Relaxed point defects in NbTeSeBr2 (P-1)

Each is one defect in a periodic cell, named by the atoms that it adds and removes. Nearby atoms may have rearranged, and its site needn't be the most stable one. Unless it was free, the lattice is the bulk crystal's, which may come from another functional.

One interstitial H atom (Br20HNb10Se10Te10, charge +1), loosely relaxed in r2SCAN+rVV10:
51
Lattice="-7.1619 4.0688 -7.0483 -0.0086 -11.9268 0.0982 -9.6477 1.8757 7.0237" pbc="T T T"
Br -8.37 -4.335 -5.479
Br -8.394 0.617 -5.523
Te -7.173 -7.845 -4.602
Te -9.996 -5.968 -2.365
Te -3.272 -5.964 -2.391
Te -13.354 -0.007 -2.407
Te -6.61 -0.008 -2.421
Br -2.13 -9.483 -1.455
Br -5.449 -8.477 -1.461
Br -12.224 -3.505 -1.474
Br -5.483 -3.496 -1.501
Br -8.816 -2.514 -1.506
Br -2.093 -2.471 -1.521
Br -8.833 2.476 -1.548
Br -12.187 3.45 -1.526
Se -8.082 -5.968 -0.797
Se -1.367 -5.965 -0.815
Se -11.435 -0.012 -0.842
Se -4.709 -0.011 -0.84
Se -14.864 -5.978 -0.703
Nb -3.364 -7.446 0.04
Nb -10.076 -4.467 0.045
Nb -3.372 -4.467 0.018
Nb -13.415 -1.494 0.031
Nb -6.708 -1.498 -0.001
Nb -13.424 1.482 0.015
Nb -6.708 1.493 -0.014
Nb -0.046 -10.341 0.067
Nb -10.069 -7.453 0.066
Se -8.699 0.008 0.839
Se -12.059 -5.954 0.92
Se -5.351 -5.947 0.89
Se -15.421 0.001 0.864
Se -2.078 0.023 1.03
Br -7.97 -3.442 1.546
Br -11.306 -2.468 1.549
Br -4.578 -2.479 1.53
Br -11.333 2.521 1.532
Br -14.675 3.5 1.5
Br -4.61 -9.398 1.591
Br -7.931 -8.424 1.576
Br -14.71 -3.464 1.568
Te -13.519 0.001 2.443
Te -6.784 -0.001 2.413
Te -3.437 -5.952 2.46
Te -10.141 -5.949 2.478
Te -9.362 1.904 4.421
Br -8.423 -1.614 5.544
Br -8.392 -6.587 5.585
H -10.342 1.875 6.305
Nb -9.676 0.314 7.007

One interstitial H atom (Br20HNb10Se10Te10, charge -1), loosely relaxed in r2SCAN+rVV10:
51
Lattice="-7.1619 4.0688 -7.0483 -0.0086 -11.9268 0.0982 -9.6477 1.8757 7.0237" pbc="T T T"
Nb -7.203 2.62 -6.994
Br -8.435 0.622 -5.477
Br -8.401 -4.358 -5.428
Te -6.93 -7.812 -4.472
H -5.266 -7.763 -4.229
Te -9.955 -6.009 -2.359
Te -3.293 -6.004 -2.355
Te -13.34 -0.005 -2.438
Te -6.657 -0.009 -2.379
Br -2.137 -9.395 -1.461
Br -12.206 -3.523 -1.494
Br -5.493 -3.511 -1.481
Br -2.101 -2.593 -1.536
Br -8.809 -2.538 -1.479
Br -8.827 2.459 -1.492
Br -12.163 3.444 -1.542
Br -5.463 -8.499 -1.358
Se -11.436 -0.018 -0.856
Se -4.655 -0.021 -0.865
Se -8.072 -5.989 -0.76
Se -1.373 -5.978 -0.788
Se -14.847 -5.978 -0.714
Nb -3.362 -4.482 0.047
Nb -13.446 -1.495 -0.015
Nb -6.674 -1.499 0.024
Nb -13.449 1.476 -0.02
Nb -6.679 1.465 0.031
Nb -0.065 -10.464 0.121
Nb -10.068 -7.474 0.083
Nb -3.351 -7.465 0.093
Nb -10.083 -4.495 0.05
Se -15.442 -0.001 0.826
Se -2.061 0.003 0.754
Se -12.082 -5.977 0.906
Se -5.355 -5.961 0.928
Se -8.682 -0.014 0.874
Br -14.686 -3.365 1.521
Br -11.307 -2.476 1.529
Br -4.575 -2.483 1.542
Br -11.327 2.488 1.509
Br -14.66 3.395 1.492
Br -7.947 -8.449 1.625
Br -7.981 -3.464 1.569
Br -4.61 -9.428 1.656
Te -13.539 -0.012 2.409
Te -10.177 -5.966 2.49
Te -3.44 -5.947 2.493
Te -6.775 -0.025 2.451
Te -9.564 1.861 4.623
Br -8.388 -6.593 5.528
Br -8.419 -1.612 5.52

One interstitial H atom (Br20HNb10Se10Te10, atomic moments summing to 0.9 μB), loosely relaxed in r2SCAN+rVV10:
51
Lattice="-7.1619 4.0688 -7.0483 -0.0086 -11.9268 0.0982 -9.6477 1.8757 7.0237" pbc="T T T"
Nb -7.186 2.512 -6.975
Nb -7.206 -6.285 -6.904
Br -8.416 0.597 -5.488
Br -8.382 -4.331 -5.435
Te -6.934 -7.821 -4.495
H -5.213 -7.792 -4.287
Te -9.962 -6.009 -2.362
Te -3.295 -5.99 -2.359
Te -13.342 -0.01 -2.432
Te -6.686 -0.015 -2.393
Br -2.135 -9.397 -1.452
Br -12.222 -3.531 -1.482
Br -5.498 -3.508 -1.482
Br -2.097 -2.583 -1.527
Br -8.821 -2.543 -1.478
Br -8.838 2.468 -1.5
Br -12.181 3.447 -1.529
Br -5.467 -8.495 -1.374
Se -11.427 -0.022 -0.863
Se -4.696 -0.022 -0.898
Se -8.075 -5.991 -0.765
Se -1.38 -5.976 -0.792
Se -14.871 -5.984 -0.644
Nb -3.38 -4.483 0.045
Nb -13.426 -1.494 0
Nb -6.694 -1.497 0.021
Nb -13.428 1.467 -0.008
Nb -6.697 1.467 0.02
Nb -10.069 -7.473 0.084
Nb -3.371 -7.454 0.083
Nb -10.081 -4.494 0.051
Se -2.002 0.006 0.633
Se -15.429 -0.004 0.836
Se -12.077 -5.974 0.92
Se -5.368 -5.957 0.93
Se -8.696 -0.009 0.872
Br -14.689 -3.364 1.549
Br -11.305 -2.48 1.537
Br -4.559 -2.459 1.531
Br -11.323 2.488 1.52
Br -14.656 3.389 1.508
Br -4.595 -9.439 1.631
Br -7.946 -8.453 1.626
Br -7.977 -3.46 1.567
Te -13.528 -0.013 2.422
Te -6.788 -0.015 2.447
Te -10.168 -5.963 2.491
Te -3.453 -5.951 2.494
Te -9.562 1.869 4.667
Br -8.427 -1.619 5.535
Br -8.394 -6.595 5.555
